Relaxed structures from a DFT study of Ni substituting for Si at the (101) twin boundary in MnP-type NiSi

They can include metastable forms and reference structures, such as a clean host or a free molecule. Learned potentials proposed many of the starting structures, and made any amorphous part.

A bicrystal and its third vector (Ni113Si111), relaxed in r2SCAN:
224
Lattice="6.6893 7.5588 -0.0021 -6.6893 7.5588 -0.002 -0.0001 -0.0073 26.6487" pbc="T T T"
Si -4.182 5.133 0.212
Si 2.51 5.132 0.209
Si -0.836 4.465 0.304
Ni -2.244 6.386 0.345
Ni 0.571 6.386 0.344
Ni 4.445 6.389 0.344
Si -0.839 12.025 0.299
Ni 0.569 13.946 0.344
Ni -2.637 4.141 1.703
Ni 0.966 4.139 1.699
Ni -2.637 11.697 1.699
Ni 0.96 11.698 1.698
Si 0.841 1.822 1.821
Ni -4.184 7.775 1.775
Ni 2.508 7.776 1.775
Si -2.516 9.378 1.823
Si 0.841 9.381 1.822
Si 4.174 9.381 1.819
Ni -0.835 7.818 1.905
Ni 5.852 7.819 1.906
Si -2.506 6.307 2.587
Si 0.836 6.305 2.584
Si 4.183 6.305 2.583
Si 0.826 13.863 2.584
Si -0.835 4.371 3.194
Si -0.839 11.927 3.196
Si 2.509 4.404 3.318
Si 2.505 11.964 3.313
Si -4.184 8.861 3.828
Si 2.508 8.862 3.827
Si -0.839 1.303 3.885
Si -0.835 8.861 3.884
Ni -2.505 2.869 4.022
Ni 0.829 2.867 4.022
Ni -2.505 10.424 4.025
Ni 0.83 10.427 4.022
Ni -4.189 6.609 4.135
Ni -0.831 6.573 4.14
Ni 2.511 6.61 4.134
Ni -0.84 14.133 4.138
Ni -2.514 8.212 5.448
Ni 4.175 8.211 5.449
Ni -0.832 4.367 5.501
Ni 2.51 4.366 5.545
Ni -5.856 8.212 5.452
Ni 0.848 8.212 5.454
Ni -0.839 11.925 5.503
Ni 2.503 11.926 5.539
Si -2.508 5.944 5.672
Si 0.841 5.954 5.695
Si 4.182 5.952 5.696
Si 0.827 13.513 5.696
Si -2.507 2.854 6.286
Si 0.833 2.859 6.292
Si -2.506 10.414 6.289
Si 0.832 10.418 6.293
Si -4.191 8.491 7.019
Si -0.826 8.485 7.015
Si 2.514 8.491 7.027
Si 5.847 8.484 7.023
Si -4.193 5.403 7.649
Si -0.825 5.397 7.636
Si -0.847 12.95 7.647
Si 2.519 5.397 7.662
Ni -5.863 6.982 7.824
Ni -2.509 6.985 7.759
Ni 0.844 6.982 7.821
Ni 4.181 6.977 7.815
Ni -0.845 3.138 7.852
Ni 2.513 3.132 7.861
Ni -0.842 10.688 7.856
Ni 2.516 10.699 7.854
Ni -2.507 4.738 9.175
Ni 4.183 4.748 9.21
Ni 0.852 4.786 9.196
Ni 0.817 12.345 9.196
Ni -4.193 8.489 9.28
Ni -0.824 8.488 9.28
Ni 2.513 8.476 9.282
Ni 5.85 8.476 9.282
Si 0.825 2.489 9.421
Si 0.847 10.048 9.422
Si 4.181 10.045 9.474
Si -2.508 10.05 9.486
Si -2.507 6.953 9.975
Si 4.182 6.942 10.083
Si -5.847 6.986 10.134
Si 0.829 6.985 10.132
Si -4.17 5.059 10.732
Si -0.847 5.059 10.733
Si 2.508 5.058 10.839
Si -0.836 12.617 10.84
Ni 0.778 3.521 11.391
Ni 0.893 11.08 11.391
Si -0.858 1.941 11.486
Ni -2.508 3.555 11.541
Si 2.53 9.501 11.484
Si -4.187 9.552 11.493
Si -0.831 9.552 11.493
Ni -2.509 11.14 11.495
Ni -4.014 7.238 11.604
Ni -1.002 7.238 11.606
Ni 2.56 7.218 11.617
Ni 5.802 7.218 11.618
Ni -4.388 4.961 12.975
Ni -0.628 4.962 12.975
Ni 1.942 4.986 13.02
Si -5.791 6.936 13
Si 0.777 6.935 12.999
Ni -0.266 12.547 13.02
Si -2.509 6.292 13.138
Si 4.181 9.896 13.501
Si -2.509 10.179 13.535
Si 0.79 3.078 13.609
Si 0.884 10.636 13.609
Ni -0.545 1.171 13.664
Ni 4.181 4.964 13.715
Ni 2.217 8.728 13.662
Ni -4.394 8.773 13.668
Ni -0.622 8.773 13.668
Ni -1.014 3.4 15.019
Ni 2.687 10.958 15.017
Ni 2.56 3.44 15.053
Si -4.157 5.722 15.149
Si -0.86 5.722 15.149
Si 2.524 5.747 15.135
Ni -2.508 7.349 15.146
Ni 4.182 7.305 15.075
Ni -0.887 10.999 15.05
Si -0.852 13.305 15.135
Ni -5.826 7.303 15.223
Ni 0.808 7.303 15.222
Si -0.848 1.222 15.898
Si -4.182 8.836 15.908
Si -0.835 8.837 15.908
Si 2.521 8.78 15.896
Si 0.793 3.186 16.522
Si 0.879 10.745 16.522
Si -2.508 10.735 16.618
Si -2.508 3.127 16.663
Si 4.181 6.253 17.147
Si -2.508 6.258 17.173
Si 0.829 6.258 17.2
Si 0.843 13.816 17.2
Ni -0.836 4.686 17.362
Ni 2.488 4.696 17.353
Ni 2.508 12.245 17.36
Ni -0.815 12.255 17.351
Ni 0.831 0.984 17.46
Ni -2.507 8.518 17.46
Ni 0.838 8.543 17.46
Ni 4.183 8.494 17.473
Ni 0.829 3.19 18.831
Ni -4.178 6.907 18.786
Ni -0.841 6.904 18.79
Ni 2.514 6.903 18.783
Ni 5.847 6.9 18.787
Ni 0.841 10.749 18.831
Ni -2.509 3.198 18.887
Ni -2.508 10.752 18.859
Si -0.837 1.6 19.022
Si -4.184 9.173 18.997
Si -0.833 9.166 19.011
Si 2.508 9.165 19.006
Si -0.832 4.702 19.63
Si 2.506 4.7 19.617
Si -0.834 12.253 19.619
Si 2.503 12.267 19.624
Si -5.858 6.628 20.356
Si -2.507 6.628 20.359
Si 0.834 6.628 20.353
Si 4.183 6.619 20.355
Si 0.835 2.162 20.957
Si -2.508 9.716 20.966
Si 0.833 9.721 20.957
Si 4.181 9.713 20.975
Ni -4.183 8.133 21.104
Ni -0.835 8.134 21.145
Ni 2.507 8.13 21.108
Ni 5.853 8.131 21.149
Ni -2.514 4.422 21.197
Ni 0.842 4.423 21.192
Ni -2.514 11.978 21.193
Ni 0.84 11.981 21.192
Ni -0.835 2.783 22.512
Ni -0.837 10.341 22.509
Ni -4.183 10.377 22.515
Ni 2.504 10.376 22.516
Ni -5.86 6.633 22.627
Ni -2.505 6.632 22.623
Ni 0.83 6.633 22.625
Ni 4.185 6.632 22.623
Si -4.184 5.069 22.822
Si -0.836 5.07 22.766
Si 2.508 5.069 22.819
Si -0.838 12.627 22.762
Si -4.182 8.17 23.33
Si 2.507 8.17 23.334
Si -0.838 8.135 23.451
Si 5.852 8.135 23.456
Si 0.833 2.511 24.065
Si -2.506 10.071 24.063
Si 0.83 10.07 24.065
Si 4.183 10.072 24.064
Ni -0.836 4.026 24.744
Ni -0.837 11.583 24.74
Si -2.516 5.586 24.827
Si 0.842 5.587 24.826
Si 4.174 5.587 24.827
Si 0.84 13.146 24.827
Ni 2.508 3.982 24.873
Ni -5.726 7.904 24.948
Ni -2.638 7.904 24.946
Ni 0.963 7.904 24.95
Ni 4.052 7.906 24.948
Ni 2.506 11.541 24.872
Ni -2.245 2.596 26.306
Ni 0.57 2.593 26.304
Si -0.838 8.229 26.345
Si 5.851 8.232 26.347
Ni -2.244 10.15 26.305
Ni 0.568 10.15 26.305
Si -4.182 8.897 26.439
Si 2.508 8.898 26.44

A bicrystal and its third vector (Ni57Si55), relaxed in r2SCAN:
112
Lattice="6.6893 0 0.0001 0 7.5588 -0.0104 0.0004 -0.0366 26.6756" pbc="T T T"
Si 2.509 5.15 0.217
Si 5.853 4.455 0.309
Ni 0.563 6.38 0.345
Ni 4.455 6.379 0.344
Ni 0.968 4.132 1.698
Ni 4.05 4.132 1.701
Ni 2.507 0.208 1.767
Si 0.842 1.815 1.825
Si 4.174 1.814 1.825
Ni 5.854 0.254 1.907
Si 0.833 6.297 2.585
Si 4.184 6.299 2.584
Si 5.853 4.363 3.194
Si 2.508 4.399 3.317
Si 2.507 1.293 3.826
Si 5.854 1.295 3.886
Ni 0.831 2.86 4.022
Ni 4.184 2.86 4.022
Ni 2.508 6.601 4.135
Ni 5.854 6.565 4.141
Ni 4.175 0.646 5.446
Ni 0.842 0.646 5.454
Ni 2.507 4.362 5.544
Ni 5.855 4.362 5.502
Si 0.834 5.947 5.697
Si 4.182 5.944 5.692
Si 4.183 2.848 6.286
Si 0.833 2.853 6.293
Si 2.51 0.926 7.024
Si 5.852 0.921 7.019
Si 5.853 5.39 7.649
Si 2.51 5.396 7.662
Ni 5.843 3.13 7.847
Ni 0.836 6.979 7.819
Ni 4.182 6.974 7.799
Ni 2.518 3.133 7.851
Ni 4.183 4.745 9.197
Ni 0.835 4.786 9.193
Ni 2.519 0.926 9.275
Ni 5.844 0.925 9.274
Si 0.836 2.477 9.409
Si 4.182 2.499 9.498
Si 0.836 6.986 10.12
Si 4.182 6.951 10.063
Si 2.517 5.075 10.804
Si 5.845 5.075 10.804
Ni 0.836 3.508 11.362
Si 2.523 1.964 11.501
Si 5.84 1.964 11.501
Ni 4.182 3.581 11.531
Ni 2.565 7.238 11.593
Ni 5.798 7.238 11.595
Ni 2.06 4.928 12.992
Ni 6.304 4.928 12.992
Si 0.838 6.894 13.026
Si 4.182 2.522 13.542
Si 0.838 3.021 13.573
Ni 2.27 1.171 13.677
Ni 6.095 1.172 13.677
Ni 4.182 4.874 13.835
Ni 2.568 3.367 15.084
Ni 5.797 3.367 15.083
Ni 4.184 7.23 15.133
Si 2.509 5.68 15.169
Si 5.856 5.679 15.169
Ni 0.837 7.266 15.244
Si 2.527 1.19 15.915
Si 5.839 1.191 15.915
Si 0.838 3.118 16.575
Si 4.183 3.093 16.653
Si 0.837 6.197 17.221
Si 4.183 6.2 17.185
Ni 2.5 4.632 17.39
Ni 5.866 4.631 17.391
Ni 0.836 0.921 17.489
Ni 4.184 0.889 17.495
Ni 2.516 6.844 18.815
Ni 5.848 6.841 18.819
Ni 0.837 3.124 18.871
Ni 4.183 3.139 18.901
Si 2.512 1.548 19.027
Si 5.853 1.541 19.041
Si 2.506 4.643 19.651
Si 5.859 4.637 19.655
Si 0.835 6.565 20.384
Si 4.185 6.56 20.385
Si 0.836 2.095 20.99
Si 4.183 2.092 20.997
Ni 2.509 0.51 21.136
Ni 5.855 0.51 21.179
Ni 0.843 4.357 21.222
Ni 4.177 4.356 21.226
Ni 5.855 2.715 22.54
Ni 2.508 2.751 22.546
Ni 0.833 6.566 22.656
Ni 4.185 6.564 22.651
Si 5.855 5.002 22.794
Si 2.509 5 22.854
Si 2.51 0.546 23.362
Si 5.853 0.509 23.487
Si 0.834 2.445 24.095
Si 4.185 2.447 24.097
Ni 5.855 3.961 24.772
Ni 2.509 3.915 24.913
Si 0.844 5.521 24.856
Si 4.176 5.521 24.855
Ni 0.97 0.28 24.98
Ni 4.05 0.279 24.979
Ni 0.564 2.525 26.334
Ni 4.456 2.527 26.336
Si 5.854 0.601 26.371
Si 2.51 1.297 26.465
